Relaxed structures from a DFT study of these cases:
- a single Co adatom on monolayer WSe2
- a 2-atom Co cluster on monolayer WSe2
- a 3-atom Co cluster on monolayer WSe2
- a 4-atom Co cluster on monolayer WSe2
- a 5-atom Co cluster on monolayer WSe2
- a 6-atom Co cluster on monolayer WSe2

They can include metastable forms and reference structures, such as a clean host or a free molecule. Learned potentials proposed many of the starting structures, and made any amorphous part.

A slab (Co6Se32W16, net moment 12 μB), relaxed in rev-vdW-DF2:
54
Lattice="13.2181 0 0 6.609 11.4472 0 0 0 21.8338" pbc="T T F"
Se 1.645 0.95 1.977
Se 4.964 0.95 1.979
Se 8.265 0.959 1.983
Se 11.56 0.959 1.982
Se 3.306 3.824 1.978
Se 6.618 3.821 1.995
Se 9.913 3.818 2.003
Se 13.209 3.821 1.993
Se 4.965 6.679 1.983
Se 8.263 6.676 2.004
Se 11.564 6.676 2.003
Se 14.864 6.679 1.982
Se 6.611 9.533 1.982
Se 9.914 9.529 1.994
Se 13.215 9.532 1.983
Se 16.522 9.539 1.978
W 3.304 0.002 3.652
W 1.654 2.861 3.651
W 4.955 2.861 3.653
W 8.265 2.853 3.679
W 11.561 2.853 3.677
W 6.605 5.731 3.679
W 9.914 5.724 3.692
W 13.223 5.731 3.678
W 16.524 5.742 3.659
W 8.252 8.586 3.678
W 11.575 8.585 3.679
W 14.875 8.588 3.663
W 18.171 8.588 3.663
W 13.233 11.437 3.66
W 16.522 11.442 3.663
W 19.811 11.439 3.659
Se 1.636 0.946 5.34
Se 4.971 0.944 5.342
Se 3.305 3.834 5.341
Se 16.523 9.539 5.35
Se 8.267 0.941 5.356
Se 11.56 0.942 5.356
Se 6.598 3.809 5.361
Se 9.912 3.809 5.368
Se 13.229 3.809 5.357
Se 4.95 6.689 5.356
Se 8.257 6.683 5.369
Se 11.573 6.678 5.37
Se 14.878 6.688 5.356
Se 6.596 9.541 5.355
Se 13.232 9.54 5.357
Se 9.913 9.553 5.36
Co 5.545 3.219 7.533
Co 14.258 3.201 7.53
Co 9.92 10.754 7.533
Co 2.125 1.228 7.663
Co 4.476 1.233 7.664
Co 3.295 3.266 7.663

A slab (Co6Se32W16, net moment 10 μB), relaxed in PBEsol:
54
Lattice="13.0828 0 0 6.5414 11.33 0 0 0 21.6103" pbc="T T F"
Se 8.177 0.948 1.939
Se 1.635 0.952 1.926
Se 4.907 0.956 1.939
Se 11.446 0.956 1.939
Se 6.538 3.768 1.939
Se 9.815 3.768 1.939
Se 8.177 6.602 1.94
Se 6.536 9.438 1.942
Se 9.817 9.438 1.942
Se 13.082 9.441 1.932
Se 16.354 9.441 1.932
Se 3.276 3.806 1.982
Se 13.078 3.806 1.982
Se 4.88 6.596 1.978
Se 11.473 6.596 1.978
Se 14.718 6.581 2.051
W 3.27 0.008 3.605
W 13.084 0.008 3.605
W 1.635 2.83 3.613
W 4.922 2.835 3.63
W 8.177 2.834 3.62
W 11.431 2.835 3.63
W 6.545 5.64 3.613
W 9.808 5.64 3.613
W 8.177 8.494 3.612
W 11.465 8.513 3.622
W 17.972 8.513 3.622
W 14.718 8.552 3.627
W 13.083 11.328 3.609
W 16.353 11.328 3.609
W 3.301 5.641 3.692
W 13.053 5.641 3.692
Se 1.635 0.931 5.281
Se 4.914 0.932 5.285
Se 8.177 0.944 5.282
Se 11.44 0.932 5.285
Se 6.549 3.772 5.307
Se 9.805 3.772 5.307
Se 8.177 6.601 5.279
Se 5.011 6.66 5.349
Se 11.343 6.659 5.349
Se 6.547 9.457 5.279
Se 9.806 9.457 5.279
Se 13.078 9.466 5.308
Se 16.358 9.466 5.308
Se 3.254 3.652 5.398
Se 13.1 3.652 5.398
Se 14.718 6.729 5.385
Co 3.345 5.636 6.447
Co 13.008 5.635 6.448
Co 14.719 4.37 7.565
Co 14.718 6.714 7.772
Co 3.208 5.474 8.659
Co 13.146 5.474 8.659

A slab (Co6Se32W16, net moment 10 μB), relaxed in rev-vdW-DF2:
54
Lattice="13.2181 0 0 6.609 11.4472 0 0 0 21.8338" pbc="T T F"
Se 1.652 0.961 1.958
Se 4.957 0.964 1.968
Se 8.261 0.958 1.968
Se 11.566 0.964 1.968
Se 3.308 3.842 2.011
Se 6.607 3.81 1.968
Se 9.916 3.81 1.968
Se 13.214 3.842 2.011
Se 4.933 6.665 2.008
Se 8.261 6.671 1.972
Se 11.59 6.665 2.008
Se 6.605 9.535 1.973
Se 9.918 9.535 1.973
Se 13.217 9.54 1.96
Se 16.523 9.54 1.96
Se 14.87 6.652 2.078
W 3.304 0.007 3.645
W 13.219 0.007 3.645
W 13.218 11.446 3.647
W 16.523 11.446 3.647
W 1.652 2.858 3.653
W 4.975 2.863 3.665
W 8.261 2.864 3.658
W 11.548 2.863 3.665
W 3.333 5.699 3.727
W 6.613 5.699 3.653
W 9.91 5.698 3.653
W 13.19 5.699 3.727
W 8.261 8.581 3.652
W 11.584 8.601 3.659
W 14.87 8.642 3.662
W 18.157 8.601 3.659
Se 1.652 0.939 5.33
Se 4.965 0.943 5.331
Se 11.558 0.943 5.331
Se 8.261 0.954 5.328
Se 8.261 6.669 5.328
Se 6.613 9.553 5.327
Se 9.909 9.553 5.327
Se 3.293 3.693 5.439
Se 13.229 3.693 5.439
Se 6.616 3.81 5.353
Se 9.906 3.81 5.353
Se 5.055 6.726 5.393
Se 11.468 6.726 5.393
Se 14.87 6.798 5.429
Se 13.214 9.565 5.353
Se 16.527 9.565 5.353
Co 3.368 5.691 6.519
Co 13.154 5.691 6.52
Co 14.871 4.441 7.698
Co 14.87 6.8 7.867
Co 3.272 5.571 8.748
Co 13.251 5.569 8.748
